Relaxed structures from a DFT study of PH2 adsorbed on Rh(111)

They can include metastable forms and reference structures, such as a clean host or a free molecule. Learned potentials proposed many of the starting structures, and made any amorphous part.

A slab (H2PRh64), relaxed in rev-vdW-DF2 with the first 32 atoms held:
67
Lattice="10.7803 0 0 -5.3901 9.336 0 0 0 22.5" pbc="T T F"
Rh 0 1.556 6
Rh 2.695 1.556 6
Rh 5.39 1.556 6
Rh 8.085 1.556 6
Rh -1.347 3.89 6
Rh 1.347 3.89 6
Rh 4.043 3.89 6
Rh 6.738 3.89 6
Rh -2.695 6.224 6
Rh 0 6.224 6
Rh 2.695 6.224 6
Rh 5.39 6.224 6
Rh -4.043 8.558 6
Rh -1.348 8.558 6
Rh 1.348 8.558 6
Rh 4.043 8.558 6
Rh 1.347 0.778 8.2
Rh 4.043 0.778 8.2
Rh 6.738 0.778 8.2
Rh 9.433 0.778 8.2
Rh 0 3.112 8.2
Rh 2.695 3.112 8.2
Rh 5.39 3.112 8.2
Rh 8.085 3.112 8.2
Rh -1.347 5.446 8.2
Rh 1.347 5.446 8.2
Rh 4.043 5.446 8.2
Rh 6.738 5.446 8.2
Rh -2.695 7.78 8.2
Rh 0 7.78 8.2
Rh 2.695 7.78 8.2
Rh 5.39 7.78 8.2
Rh 2.689 0.011 10.364
Rh 5.384 0.005 10.368
Rh 8.08 0.003 10.363
Rh 10.775 0.006 10.366
Rh -1.349 2.337 10.365
Rh 1.346 2.344 10.376
Rh 4.035 2.344 10.371
Rh 6.729 2.338 10.365
Rh 0 4.67 10.373
Rh 2.69 4.662 10.377
Rh 5.381 4.669 10.371
Rh 8.081 4.669 10.373
Rh -1.35 7 10.365
Rh 1.347 6.996 10.365
Rh 4.035 6.996 10.368
Rh 6.731 7 10.365
Rh -0.022 1.547 12.535
Rh 2.689 1.529 12.528
Rh 5.396 1.545 12.537
Rh 8.077 1.557 12.529
Rh -1.359 3.89 12.535
Rh 6.732 3.893 12.536
Rh -2.704 6.23 12.533
Rh -0.022 6.24 12.531
Rh 5.393 6.236 12.528
Rh 2.684 6.267 12.538
Rh -4.049 8.559 12.529
Rh -1.357 8.563 12.53
Rh 1.34 8.561 12.528
Rh 4.037 8.563 12.531
Rh 1.296 3.897 12.635
Rh 4.078 3.893 12.632
P 2.687 3.89 14.397
H 2.685 2.817 15.336
H 2.692 4.98 15.318

A slab (H2PRh64), relaxed in rev-vdW-DF2 with the first 32 atoms held:
67
Lattice="10.7803 0 0 -5.3901 9.336 0 0 0 22.5" pbc="T T F"
Rh 0 1.556 6
Rh 2.695 1.556 6
Rh 5.39 1.556 6
Rh 8.085 1.556 6
Rh -1.347 3.89 6
Rh 1.347 3.89 6
Rh 4.043 3.89 6
Rh 6.738 3.89 6
Rh -2.695 6.224 6
Rh 0 6.224 6
Rh 2.695 6.224 6
Rh 5.39 6.224 6
Rh -4.043 8.558 6
Rh -1.348 8.558 6
Rh 1.348 8.558 6
Rh 4.043 8.558 6
Rh 1.347 0.778 8.2
Rh 4.043 0.778 8.2
Rh 6.738 0.778 8.2
Rh 9.433 0.778 8.2
Rh 0 3.112 8.2
Rh 2.695 3.112 8.2
Rh 5.39 3.112 8.2
Rh 8.085 3.112 8.2
Rh -1.347 5.446 8.2
Rh 1.347 5.446 8.2
Rh 4.043 5.446 8.2
Rh 6.738 5.446 8.2
Rh -2.695 7.78 8.2
Rh 0 7.78 8.2
Rh 2.695 7.78 8.2
Rh 5.39 7.78 8.2
Rh 2.687 0 10.368
Rh 5.396 0.003 10.372
Rh 8.083 0.002 10.37
Rh 10.766 -0.001 10.38
Rh 1.334 2.332 10.364
Rh 4.048 2.331 10.364
Rh 6.738 2.328 10.373
Rh 9.427 2.324 10.374
Rh -0.008 4.673 10.363
Rh 2.69 4.681 10.364
Rh 5.386 4.675 10.368
Rh 8.08 4.67 10.364
Rh -1.352 7.006 10.364
Rh 1.354 7.013 10.374
Rh 4.037 7.015 10.38
Rh 6.729 7.007 10.368
Rh 0.02 1.592 12.532
Rh 2.684 1.565 12.527
Rh 5.347 1.581 12.534
Rh -1.351 3.908 12.534
Rh 1.342 3.894 12.524
Rh 4.029 3.896 12.527
Rh 6.725 3.911 12.533
Rh -2.69 6.221 12.531
Rh -0.017 6.218 12.534
Rh 2.675 6.189 12.532
Rh -1.372 8.559 12.533
Rh 8.071 1.647 12.609
Rh 5.394 6.192 12.558
Rh 1.262 8.525 12.61
Rh -4.013 8.572 12.557
Rh 4.07 8.543 12.657
H 5.403 7.774 13.586
P 8.019 0.039 14.14
H 8.024 0.035 15.573
